Relaxed structures from a DFT study of the reaction As (adatom) + Si (top layer) → As (top layer) + Si (adatom) (incorporation of an adatom) on clean Si(001)-2×1, strained by −3.0% in its plane

They can include metastable forms and reference structures, such as a clean host or a free molecule. Learned potentials proposed many of the starting structures, and made any amorphous part.

A slab (AsH32Si112, net moment 1 μB), relaxed in r2SCAN+rVV10 with the first 64 atoms held:
145
Lattice="14.9135 0 0 0 14.9135 0 0 0 25" pbc="T T F"
H 1.864 0.753 6
H 5.593 0.753 6
H 9.321 0.753 6
H 13.049 0.753 6
H 1.864 2.975 6
H 5.593 2.975 6
H 9.321 2.975 6
H 13.049 2.975 6
H 1.864 4.482 6
H 5.593 4.482 6
H 9.321 4.482 6
H 13.049 4.482 6
H 1.864 6.704 6
H 5.593 6.704 6
H 9.321 6.704 6
H 13.049 6.704 6
H 1.864 8.21 6
H 5.593 8.21 6
H 9.321 8.21 6
H 13.049 8.21 6
H 1.864 10.432 6
H 5.593 10.432 6
H 9.321 10.432 6
H 13.049 10.432 6
H 1.864 11.938 6
H 5.593 11.938 6
H 9.321 11.938 6
H 13.049 11.938 6
H 1.864 14.16 6
H 5.593 14.16 6
H 9.321 14.16 6
H 13.049 14.16 6
Si 1.864 1.864 6.993
Si 5.593 1.864 6.993
Si 9.321 1.864 6.993
Si 13.049 1.864 6.993
Si 1.864 5.593 6.993
Si 5.593 5.593 6.993
Si 9.321 5.593 6.993
Si 13.049 5.593 6.993
Si 1.864 9.321 6.993
Si 5.593 9.321 6.993
Si 9.321 9.321 6.993
Si 13.049 9.321 6.993
Si 1.864 13.049 6.993
Si 5.593 13.049 6.993
Si 9.321 13.049 6.993
Si 13.049 13.049 6.993
Si 0 1.864 8.38
Si 3.728 1.864 8.38
Si 7.457 1.864 8.38
Si 11.185 1.864 8.38
Si 0 5.593 8.38
Si 3.728 5.593 8.38
Si 7.457 5.593 8.38
Si 11.185 5.593 8.38
Si 0 9.321 8.38
Si 3.728 9.321 8.38
Si 7.457 9.321 8.38
Si 11.185 9.321 8.38
Si 0 13.049 8.38
Si 3.728 13.049 8.38
Si 7.457 13.049 8.38
Si 11.185 13.049 8.38
Si -0.001 7.467 9.75
Si 7.451 0.005 9.778
Si 11.236 0.002 9.78
Si 14.877 0.002 9.776
Si 3.75 3.729 9.766
Si 7.404 3.727 9.771
Si 11.2 3.727 9.763
Si 14.875 3.717 9.75
Si 3.779 7.46 9.761
Si 7.43 7.46 9.764
Si 11.242 7.457 9.757
Si 3.753 11.185 9.77
Si 7.409 11.18 9.784
Si 11.201 11.185 9.772
Si 14.844 11.182 9.778
Si 3.781 14.911 9.764
Si 9.35 0.031 11.108
Si 1.847 3.728 11.066
Si 9.301 3.729 11.08
Si 1.886 7.457 11.07
Si 9.342 7.467 11.053
Si 1.842 11.185 11.062
Si 9.311 11.179 11.098
Si 1.878 14.912 11.06
Si 5.569 3.732 11.242
Si 13.046 3.683 11.197
Si 5.601 7.471 11.231
Si 13.091 7.484 11.197
Si 5.614 14.902 11.232
Si 13.058 0.006 11.272
Si 5.57 11.179 11.257
Si 13.006 11.176 11.264
Si 1.862 1.861 12.424
Si 1.837 5.59 12.432
Si 9.249 5.61 12.406
Si 1.859 9.325 12.429
Si 1.859 13.049 12.425
Si 9.32 13.059 12.447
Si 9.379 1.904 12.488
Si 13.118 5.584 12.526
Si 9.318 9.297 12.452
Si 5.563 1.852 12.65
Si 13.027 1.875 12.714
Si 5.542 5.61 12.653
Si 5.592 9.314 12.691
Si 13.032 9.297 12.695
Si 13.037 13.044 12.694
Si 5.591 13.05 12.681
Si 11.151 5.589 13.731
Si 7.514 1.898 13.932
Si 7.498 5.666 13.922
Si 3.632 1.739 13.979
Si 0.087 1.982 13.973
Si 0.044 5.471 13.974
Si 3.612 5.713 13.977
Si 3.632 9.193 13.985
Si 11.084 9.197 14.036
Si 7.57 9.347 13.968
Si 0.08 9.439 13.974
Si 0.085 12.929 13.98
Si 7.538 12.924 13.994
Si 3.634 13.163 13.975
Si 11.087 13.158 14.008
Si 11.098 1.869 14.088
Si 0.988 0 14.722
Si 2.725 3.723 14.714
Si 0.955 7.446 14.719
Si 2.734 11.179 14.723
Si 10.145 11.184 14.77
Si 8.479 14.885 14.76
Si 8.109 3.785 15.134
Si 10.468 3.852 15.231
Si 10.297 7.303 15.212
As 7.879 7.472 15.413
Si 10.674 0.019 15.523
Si 0.516 3.729 15.507
Si 3.159 7.449 15.521
Si 7.936 11.135 15.478
Si 0.529 11.182 15.515
Si 3.191 14.907 15.516
Si 11.715 5.663 16.075

A slab (AsH32Si112, net moment 1 μB), relaxed in r2SCAN+rVV10 with the first 64 atoms held:
145
Lattice="14.9135 0 0 0 14.9135 0 0 0 25" pbc="T T F"
H 1.864 0.753 6
H 5.593 0.753 6
H 9.321 0.753 6
H 13.049 0.753 6
H 1.864 2.975 6
H 5.593 2.975 6
H 9.321 2.975 6
H 13.049 2.975 6
H 1.864 4.482 6
H 5.593 4.482 6
H 9.321 4.482 6
H 13.049 4.482 6
H 1.864 6.704 6
H 5.593 6.704 6
H 9.321 6.704 6
H 13.049 6.704 6
H 1.864 8.21 6
H 5.593 8.21 6
H 9.321 8.21 6
H 13.049 8.21 6
H 1.864 10.432 6
H 5.593 10.432 6
H 9.321 10.432 6
H 13.049 10.432 6
H 1.864 11.938 6
H 5.593 11.938 6
H 9.321 11.938 6
H 13.049 11.938 6
H 1.864 14.16 6
H 5.593 14.16 6
H 9.321 14.16 6
H 13.049 14.16 6
Si 1.864 1.864 6.993
Si 5.593 1.864 6.993
Si 9.321 1.864 6.993
Si 13.049 1.864 6.993
Si 1.864 5.593 6.993
Si 5.593 5.593 6.993
Si 9.321 5.593 6.993
Si 13.049 5.593 6.993
Si 1.864 9.321 6.993
Si 5.593 9.321 6.993
Si 9.321 9.321 6.993
Si 13.049 9.321 6.993
Si 1.864 13.049 6.993
Si 5.593 13.049 6.993
Si 9.321 13.049 6.993
Si 13.049 13.049 6.993
Si 0 1.864 8.38
Si 3.728 1.864 8.38
Si 7.457 1.864 8.38
Si 11.185 1.864 8.38
Si 0 5.593 8.38
Si 3.728 5.593 8.38
Si 7.457 5.593 8.38
Si 11.185 5.593 8.38
Si 0 9.321 8.38
Si 3.728 9.321 8.38
Si 7.457 9.321 8.38
Si 11.185 9.321 8.38
Si 0 13.049 8.38
Si 3.728 13.049 8.38
Si 7.457 13.049 8.38
Si 11.185 13.049 8.38
Si 14.911 11.195 9.75
Si 3.751 0.001 9.765
Si 3.784 3.728 9.768
Si 7.445 3.732 9.775
Si 11.238 3.73 9.779
Si 14.876 3.733 9.778
Si 14.874 7.445 9.751
Si 3.74 7.455 9.759
Si 7.399 7.456 9.766
Si 11.213 7.456 9.751
Si 3.788 11.186 9.769
Si 7.434 11.189 9.769
Si 11.229 11.186 9.77
Si 7.414 14.907 9.786
Si 11.2 14.912 9.772
Si 14.846 14.912 9.775
Si 9.312 7.456 11.047
Si 1.843 0.003 11.059
Si 1.879 3.73 11.062
Si 9.345 3.744 11.096
Si 1.843 7.458 11.069
Si 1.887 11.185 11.068
Si 9.33 11.195 11.084
Si 9.316 14.89 11.106
Si 5.566 -0.001 11.247
Si 5.618 3.723 11.242
Si 5.554 7.449 11.227
Si 13.047 7.417 11.198
Si 5.615 11.189 11.247
Si 13.089 11.219 11.198
Si 13.01 -0.001 11.259
Si 13.056 3.744 11.277
Si 1.86 1.865 12.424
Si 9.32 1.865 12.439
Si 1.859 5.592 12.43
Si 9.372 5.628 12.445
Si 1.836 9.322 12.435
Si 9.251 9.31 12.404
Si 1.863 13.054 12.423
Si 13.119 9.317 12.528
Si 9.321 13.023 12.497
Si 5.593 1.864 12.681
Si 13.038 1.865 12.692
Si 5.572 5.592 12.663
Si 13.014 5.617 12.722
Si 5.541 9.305 12.652
Si 13.043 13.039 12.691
Si 5.588 13.054 12.682
Si 11.151 9.317 13.73
Si 7.553 5.68 13.913
Si 7.5 9.256 13.913
Si 0.086 1.746 13.978
Si 7.544 1.756 13.988
Si 3.635 1.978 13.975
Si 11.084 1.972 13.999
Si 3.634 5.47 13.984
Si 0.08 5.715 13.98
Si 0.042 9.202 13.98
Si 3.613 9.433 13.975
Si 3.633 12.923 13.979
Si 7.533 13.13 13.992
Si 0.089 13.171 13.97
Si 11.058 5.601 14.071
Si 11.121 12.924 14.059
Si 0.985 3.732 14.723
Si 2.715 7.45 14.717
Si 0.962 11.177 14.715
Si 2.733 14.908 14.72
Si 8.465 3.727 14.752
Si 10.161 14.909 14.775
Si 8.04 11.161 15.103
Si 10.364 7.577 15.184
Si 10.388 11.022 15.254
As 7.937 7.468 15.428
Si 0.53 -0.001 15.515
Si 3.189 3.721 15.515
Si 10.658 3.751 15.509
Si 0.509 7.461 15.515
Si 3.167 11.177 15.514
Si 7.952 14.906 15.507
Si 11.717 9.271 16.075

A slab (AsH32Si112, net moment 1 μB), relaxed in r2SCAN+rVV10 with the first 64 atoms held:
145
Lattice="14.9135 0 0 0 14.9135 0 0 0 25" pbc="T T F"
H 1.864 0.753 6
H 5.593 0.753 6
H 9.321 0.753 6
H 13.049 0.753 6
H 1.864 2.975 6
H 5.593 2.975 6
H 9.321 2.975 6
H 13.049 2.975 6
H 1.864 4.482 6
H 5.593 4.482 6
H 9.321 4.482 6
H 13.049 4.482 6
H 1.864 6.704 6
H 5.593 6.704 6
H 9.321 6.704 6
H 13.049 6.704 6
H 1.864 8.21 6
H 5.593 8.21 6
H 9.321 8.21 6
H 13.049 8.21 6
H 1.864 10.432 6
H 5.593 10.432 6
H 9.321 10.432 6
H 13.049 10.432 6
H 1.864 11.938 6
H 5.593 11.938 6
H 9.321 11.938 6
H 13.049 11.938 6
H 1.864 14.16 6
H 5.593 14.16 6
H 9.321 14.16 6
H 13.049 14.16 6
Si 1.864 1.864 6.993
Si 5.593 1.864 6.993
Si 9.321 1.864 6.993
Si 13.049 1.864 6.993
Si 1.864 5.593 6.993
Si 5.593 5.593 6.993
Si 9.321 5.593 6.993
Si 13.049 5.593 6.993
Si 1.864 9.321 6.993
Si 5.593 9.321 6.993
Si 9.321 9.321 6.993
Si 13.049 9.321 6.993
Si 1.864 13.049 6.993
Si 5.593 13.049 6.993
Si 9.321 13.049 6.993
Si 13.049 13.049 6.993
Si 0 1.864 8.38
Si 3.728 1.864 8.38
Si 7.457 1.864 8.38
Si 11.185 1.864 8.38
Si 0 5.593 8.38
Si 3.728 5.593 8.38
Si 7.457 5.593 8.38
Si 11.185 5.593 8.38
Si 0 9.321 8.38
Si 3.728 9.321 8.38
Si 7.457 9.321 8.38
Si 11.185 9.321 8.38
Si 0 13.049 8.38
Si 3.728 13.049 8.38
Si 7.457 13.049 8.38
Si 11.185 13.049 8.38
Si 3.73 0.01 9.752
Si 7.413 0.001 9.771
Si 11.203 0.005 9.772
Si 14.851 0.002 9.77
Si 3.79 3.726 9.773
Si 7.431 3.727 9.767
Si 11.228 3.721 9.783
Si 14.89 3.728 9.761
Si 3.76 7.462 9.774
Si 7.401 7.461 9.773
Si 11.204 7.463 9.768
Si 14.859 7.457 9.766
Si 3.773 11.173 9.75
Si 7.449 11.18 9.767
Si 11.248 11.182 9.772
Si 14.902 11.184 9.762
Si 1.881 3.73 11.059
Si 9.317 3.687 11.093
Si 1.849 7.461 11.063
Si 9.3 7.496 11.076
Si 1.89 11.19 11.067
Si 9.353 11.187 11.083
Si 1.838 14.91 11.069
Si 9.307 14.908 11.091
Si 5.553 0.029 11.199
Si 13.024 0.001 11.249
Si 13.077 3.719 11.242
Si 13.027 7.459 11.238
Si 5.601 11.15 11.198
Si 13.091 11.188 11.236
Si 5.625 3.723 11.257
Si 5.581 7.481 11.265
Si 1.858 1.869 12.423
Si 1.865 5.594 12.421
Si 9.331 5.6 12.38
Si 1.871 9.323 12.429
Si 1.896 13.05 12.44
Si 9.421 13.045 12.442
Si 9.309 1.833 12.498
Si 9.312 9.339 12.483
Si 5.536 13.044 12.535
Si 5.591 1.851 12.691
Si 13.046 1.868 12.686
Si 5.573 5.603 12.672
Si 13.063 5.59 12.658
Si 5.616 9.343 12.719
Si 13.066 9.321 12.662
Si 13.076 13.046 12.667
Si 7.502 13.007 13.736
Si 11.095 5.46 13.934
Si 7.564 5.653 13.911
Si 0.089 1.735 13.982
Si 11.094 1.945 13.992
Si 3.632 1.988 13.968
Si 3.63 5.478 13.983
Si 0.092 5.703 13.974
Si 0.094 9.203 13.977
Si 7.58 9.42 14.049
Si 3.644 9.452 13.987
Si 11.138 9.524 13.987
Si 3.695 12.933 13.982
Si 11.151 12.945 13.985
Si 0.108 13.16 13.968
Si 7.505 1.711 14.067
Si 10.326 7.5 14.636
Si 0.992 3.718 14.721
Si 2.735 7.468 14.722
Si 1.008 11.182 14.718
Si 2.766 14.904 14.715
Si 8.478 3.693 14.775
Si 10.585 14.89 15.1
Si 8.362 11.315 15.251
Si 8.235 14.726 15.275
As 8.067 7.466 15.405
Si 3.195 3.726 15.519
Si 10.684 3.737 15.496
Si 0.531 7.453 15.509
Si 3.218 11.199 15.519
Si 10.744 11.227 15.547
Si 0.561 14.898 15.51
Si 6.884 12.964 16.054

A slab (AsH32Si112, net moment 1 μB), relaxed in r2SCAN+rVV10 with the first 64 atoms held:
145
Lattice="14.9135 0 0 0 14.9135 0 0 0 25" pbc="T T F"
H 1.864 0.753 6
H 5.593 0.753 6
H 9.321 0.753 6
H 13.049 0.753 6
H 1.864 2.975 6
H 5.593 2.975 6
H 9.321 2.975 6
H 13.049 2.975 6
H 1.864 4.482 6
H 5.593 4.482 6
H 9.321 4.482 6
H 13.049 4.482 6
H 1.864 6.704 6
H 5.593 6.704 6
H 9.321 6.704 6
H 13.049 6.704 6
H 1.864 8.21 6
H 5.593 8.21 6
H 9.321 8.21 6
H 13.049 8.21 6
H 1.864 10.432 6
H 5.593 10.432 6
H 9.321 10.432 6
H 13.049 10.432 6
H 1.864 11.938 6
H 5.593 11.938 6
H 9.321 11.938 6
H 13.049 11.938 6
H 1.864 14.16 6
H 5.593 14.16 6
H 9.321 14.16 6
H 13.049 14.16 6
Si 1.864 1.864 6.993
Si 5.593 1.864 6.993
Si 9.321 1.864 6.993
Si 13.049 1.864 6.993
Si 1.864 5.593 6.993
Si 5.593 5.593 6.993
Si 9.321 5.593 6.993
Si 13.049 5.593 6.993
Si 1.864 9.321 6.993
Si 5.593 9.321 6.993
Si 9.321 9.321 6.993
Si 13.049 9.321 6.993
Si 1.864 13.049 6.993
Si 5.593 13.049 6.993
Si 9.321 13.049 6.993
Si 13.049 13.049 6.993
Si 0 1.864 8.38
Si 3.728 1.864 8.38
Si 7.457 1.864 8.38
Si 11.185 1.864 8.38
Si 0 5.593 8.38
Si 3.728 5.593 8.38
Si 7.457 5.593 8.38
Si 11.185 5.593 8.38
Si 0 9.321 8.38
Si 3.728 9.321 8.38
Si 7.457 9.321 8.38
Si 11.185 9.321 8.38
Si 0 13.049 8.38
Si 3.728 13.049 8.38
Si 7.457 13.049 8.38
Si 11.185 13.049 8.38
Si 14.885 11.175 9.749
Si 3.786 0.001 9.767
Si 7.437 0.004 9.773
Si 11.222 0 9.774
Si 14.907 0.012 9.754
Si 3.755 3.73 9.764
Si 7.408 3.722 9.781
Si 11.203 3.725 9.767
Si 14.855 3.724 9.769
Si 3.775 7.457 9.763
Si 7.427 7.463 9.768
Si 11.234 7.461 9.769
Si 14.877 7.464 9.776
Si 3.759 11.182 9.766
Si 7.418 11.176 9.784
Si 11.212 11.184 9.759
Si 1.886 0 11.069
Si 1.847 3.73 11.058
Si 9.314 3.678 11.093
Si 1.875 7.462 11.065
Si 9.337 7.484 11.071
Si 1.854 11.19 11.065
Si 9.332 11.178 11.091
Si 9.33 14.892 11.098
Si 13.082 0.037 11.202
Si 13.018 3.716 11.244
Si 5.6 7.458 11.238
Si 5.571 11.177 11.249
Si 13.055 11.17 11.19
Si 5.611 14.911 11.244
Si 5.567 3.73 11.252
Si 13.046 7.488 11.262
Si 1.86 1.871 12.425
Si 1.854 5.593 12.42
Si 9.256 5.591 12.372
Si 1.86 9.327 12.43
Si 1.832 13.05 12.435
Si 9.315 1.824 12.5
Si 9.321 9.321 12.488
Si 9.218 13.029 12.458
Si 13.1 13.056 12.543
Si 13.072 5.597 12.646
Si 5.579 1.865 12.675
Si 13.034 1.86 12.699
Si 5.579 5.602 12.677
Si 5.591 9.307 12.679
Si 13.029 9.362 12.703
Si 5.565 13.044 12.666
Si 11.135 13.064 13.754
Si 7.553 5.552 13.948
Si 11.083 5.587 13.885
Si 3.631 1.735 13.982
Si 7.52 1.928 13.987
Si 0.085 1.99 13.971
Si 0.086 5.474 13.98
Si 3.625 5.705 13.974
Si 3.637 9.201 13.98
Si 7.546 9.411 13.974
Si 0.082 9.463 13.981
Si 0.036 12.936 13.977
Si 7.477 12.907 13.997
Si 3.618 13.159 13.966
Si 11.113 1.741 14.081
Si 11.111 9.572 14.1
Si 2.73 3.719 14.722
Si 0.97 7.47 14.716
Si 10.172 7.556 14.671
Si 2.722 11.18 14.719
Si 0.96 14.908 14.715
Si 10.057 3.695 14.767
Si 8.023 14.875 15.109
Si 10.162 11.392 15.276
Si 10.373 14.764 15.283
As 7.931 7.463 15.367
Si 0.524 3.728 15.52
Si 7.86 3.761 15.457
Si 3.17 7.453 15.506
Si 7.799 11.148 15.534
Si 0.51 11.203 15.52
Si 3.164 14.898 15.509
Si 11.699 12.977 16.069

A slab (AsH32Si112, net moment 1 μB), relaxed in r2SCAN+rVV10 with the first 64 atoms held:
145
Lattice="14.9135 0 0 0 14.9135 0 0 0 25" pbc="T T F"
H 1.864 0.753 6
H 5.593 0.753 6
H 9.321 0.753 6
H 13.049 0.753 6
H 1.864 2.975 6
H 5.593 2.975 6
H 9.321 2.975 6
H 13.049 2.975 6
H 1.864 4.482 6
H 5.593 4.482 6
H 9.321 4.482 6
H 13.049 4.482 6
H 1.864 6.704 6
H 5.593 6.704 6
H 9.321 6.704 6
H 13.049 6.704 6
H 1.864 8.21 6
H 5.593 8.21 6
H 9.321 8.21 6
H 13.049 8.21 6
H 1.864 10.432 6
H 5.593 10.432 6
H 9.321 10.432 6
H 13.049 10.432 6
H 1.864 11.938 6
H 5.593 11.938 6
H 9.321 11.938 6
H 13.049 11.938 6
H 1.864 14.16 6
H 5.593 14.16 6
H 9.321 14.16 6
H 13.049 14.16 6
Si 1.864 1.864 6.993
Si 5.593 1.864 6.993
Si 9.321 1.864 6.993
Si 13.049 1.864 6.993
Si 1.864 5.593 6.993
Si 5.593 5.593 6.993
Si 9.321 5.593 6.993
Si 13.049 5.593 6.993
Si 1.864 9.321 6.993
Si 5.593 9.321 6.993
Si 9.321 9.321 6.993
Si 13.049 9.321 6.993
Si 1.864 13.049 6.993
Si 5.593 13.049 6.993
Si 9.321 13.049 6.993
Si 13.049 13.049 6.993
Si 0 1.864 8.38
Si 3.728 1.864 8.38
Si 7.457 1.864 8.38
Si 11.185 1.864 8.38
Si 0 5.593 8.38
Si 3.728 5.593 8.38
Si 7.457 5.593 8.38
Si 11.185 5.593 8.38
Si 0 9.321 8.38
Si 3.728 9.321 8.38
Si 7.457 9.321 8.38
Si 11.185 9.321 8.38
Si 0 13.049 8.38
Si 3.728 13.049 8.38
Si 7.457 13.049 8.38
Si 11.185 13.049 8.38
Si 0.002 11.175 9.747
Si 3.74 0.001 9.766
Si 7.394 0.002 9.774
Si 11.187 0.002 9.769
Si 14.862 0.012 9.754
Si 3.784 3.729 9.767
Si 7.448 3.726 9.778
Si 11.238 3.724 9.779
Si 14.878 3.723 9.776
Si 3.748 7.456 9.757
Si 7.413 7.464 9.777
Si 11.222 7.46 9.757
Si 14.854 7.459 9.772
Si 3.789 11.184 9.767
Si 7.437 11.179 9.772
Si 11.23 11.184 9.769
Si 9.286 0.008 11.088
Si 1.879 3.722 11.061
Si 9.349 3.684 11.104
Si 1.848 7.454 11.06
Si 9.332 7.486 11.067
Si 1.89 11.191 11.068
Si 9.336 11.207 11.09
Si 1.834 14.911 11.068
Si 5.552 0.005 11.242
Si 13.033 0.036 11.204
Si 5.616 3.724 11.241
Si 5.563 7.46 11.232
Si 5.614 11.191 11.245
Si 13.094 11.161 11.19
Si 13.059 3.696 11.272
Si 13.02 7.457 11.254
Si 1.851 1.863 12.433
Si 1.861 5.589 12.419
Si 9.341 5.605 12.39
Si 1.869 9.318 12.419
Si 1.827 13.05 12.44
Si 9.338 1.837 12.511
Si 9.355 9.34 12.46
Si 13.098 13.048 12.536
Si 9.216 13.063 12.452
Si 12.997 1.835 12.736
Si 5.586 1.869 12.676
Si 5.566 5.6 12.659
Si 13.057 5.584 12.67
Si 5.568 9.312 12.666
Si 13.062 9.336 12.675
Si 5.562 13.056 12.669
Si 11.135 13.056 13.745
Si 7.556 5.639 13.895
Si 7.548 9.29 13.917
Si 0.07 1.732 13.982
Si 7.51 1.707 14.006
Si 3.633 1.984 13.976
Si 11.1 5.435 13.963
Si 3.629 5.477 13.98
Si 0.092 5.701 13.975
Si 0.098 9.199 13.967
Si 3.63 9.452 13.988
Si 11.145 9.516 14.043
Si 3.615 12.941 13.967
Si 0.027 13.165 13.982
Si 7.48 13.154 13.996
Si 11.054 1.814 14.105
Si 2.717 0.007 14.717
Si 0.983 3.711 14.721
Si 8.436 3.672 14.743
Si 2.727 7.464 14.718
Si 10.306 7.469 14.679
Si 0.961 11.198 14.715
Si 8.048 11.205 15.117
Si 10.263 14.781 15.226
Si 10.401 11.366 15.307
As 8.026 7.448 15.395
Si 3.188 3.727 15.514
Si 10.634 3.699 15.506
Si 0.524 7.453 15.512
Si 3.167 11.205 15.514
Si 0.508 14.902 15.514
Si 7.889 14.882 15.544
Si 11.744 13.151 16.056

A slab (AsH32Si112, net moment 1 μB), relaxed in r2SCAN+rVV10 with the first 64 atoms held:
145
Lattice="14.9135 0 0 0 14.9135 0 0 0 25" pbc="T T F"
H 1.864 0.753 6
H 5.593 0.753 6
H 9.321 0.753 6
H 13.049 0.753 6
H 1.864 2.975 6
H 5.593 2.975 6
H 9.321 2.975 6
H 13.049 2.975 6
H 1.864 4.482 6
H 5.593 4.482 6
H 9.321 4.482 6
H 13.049 4.482 6
H 1.864 6.704 6
H 5.593 6.704 6
H 9.321 6.704 6
H 13.049 6.704 6
H 1.864 8.21 6
H 5.593 8.21 6
H 9.321 8.21 6
H 13.049 8.21 6
H 1.864 10.432 6
H 5.593 10.432 6
H 9.321 10.432 6
H 13.049 10.432 6
H 1.864 11.938 6
H 5.593 11.938 6
H 9.321 11.938 6
H 13.049 11.938 6
H 1.864 14.16 6
H 5.593 14.16 6
H 9.321 14.16 6
H 13.049 14.16 6
Si 1.864 1.864 6.993
Si 5.593 1.864 6.993
Si 9.321 1.864 6.993
Si 13.049 1.864 6.993
Si 1.864 5.593 6.993
Si 5.593 5.593 6.993
Si 9.321 5.593 6.993
Si 13.049 5.593 6.993
Si 1.864 9.321 6.993
Si 5.593 9.321 6.993
Si 9.321 9.321 6.993
Si 13.049 9.321 6.993
Si 1.864 13.049 6.993
Si 5.593 13.049 6.993
Si 9.321 13.049 6.993
Si 13.049 13.049 6.993
Si 0 1.864 8.38
Si 3.728 1.864 8.38
Si 7.457 1.864 8.38
Si 11.185 1.864 8.38
Si 0 5.593 8.38
Si 3.728 5.593 8.38
Si 7.457 5.593 8.38
Si 11.185 5.593 8.38
Si 0 9.321 8.38
Si 3.728 9.321 8.38
Si 7.457 9.321 8.38
Si 11.185 9.321 8.38
Si 0 13.049 8.38
Si 3.728 13.049 8.38
Si 7.457 13.049 8.38
Si 11.185 13.049 8.38
Si 3.731 11.173 9.747
Si 3.779 0.01 9.753
Si 11.25 0.001 9.772
Si 14.904 0.004 9.763
Si 3.769 3.724 9.781
Si 7.406 3.726 9.783
Si 11.19 3.724 9.779
Si 14.859 3.729 9.768
Si 3.786 7.457 9.769
Si 7.425 7.461 9.767
Si 11.228 7.465 9.773
Si 14.894 7.456 9.761
Si 7.41 11.186 9.768
Si 11.204 11.183 9.765
Si 14.859 11.186 9.763
Si 7.453 14.91 9.771
Si 1.893 0.003 11.067
Si 9.359 0.018 11.087
Si 1.85 3.723 11.062
Si 9.294 3.707 11.11
Si 1.881 7.453 11.063
Si 9.323 7.478 11.076
Si 1.843 11.185 11.065
Si 9.309 11.204 11.083
Si 5.606 0.03 11.206
Si 13.092 0.024 11.237
Si 13.023 3.731 11.237
Si 13.072 7.456 11.231
Si 5.549 11.137 11.197
Si 13.027 11.197 11.23
Si 5.588 3.705 11.282
Si 5.611 7.443 11.253
Si 1.869 1.864 12.437
Si 1.864 5.588 12.422
Si 9.281 5.611 12.419
Si 1.854 9.318 12.424
Si 9.246 9.35 12.448
Si 1.895 13.049 12.426
Si 9.29 1.845 12.496
Si 5.519 13.032 12.529
Si 9.411 13.06 12.455
Si 13.079 9.324 12.644
Si 13.098 13.066 12.647
Si 5.632 1.831 12.728
Si 13.046 1.882 12.68
Si 5.602 5.586 12.697
Si 13.058 5.601 12.664
Si 5.572 9.31 12.686
Si 7.476 13.018 13.743
Si 11.082 5.64 13.932
Si 11.102 9.313 13.9
Si 3.652 1.731 13.985
Si 11.103 1.754 13.993
Si 0.085 1.995 13.982
Si 0.089 5.479 13.972
Si 7.573 5.543 13.978
Si 3.636 5.698 13.975
Si 3.623 9.187 13.977
Si 7.511 9.338 14.017
Si 0.088 9.457 13.986
Si 0.119 12.95 13.96
Si 3.682 13.158 13.977
Si 11.204 13.283 14
Si 7.571 1.815 14.09
Si 1.01 0.02 14.715
Si 2.742 3.712 14.724
Si 10.142 3.701 14.747
Si 0.982 7.465 14.719
Si 2.756 11.186 14.713
Si 10.319 11.309 14.686
Si 10.319 7.489 15.119
Si 8.353 14.776 15.217
Si 8.055 11.277 15.289
As 7.919 7.442 15.428
Si 0.536 3.738 15.515
Si 7.948 3.729 15.459
Si 3.181 7.443 15.516
Si 0.549 11.212 15.511
Si 3.217 14.897 15.515
Si 10.731 0.039 15.563
Si 6.844 13.19 16.047
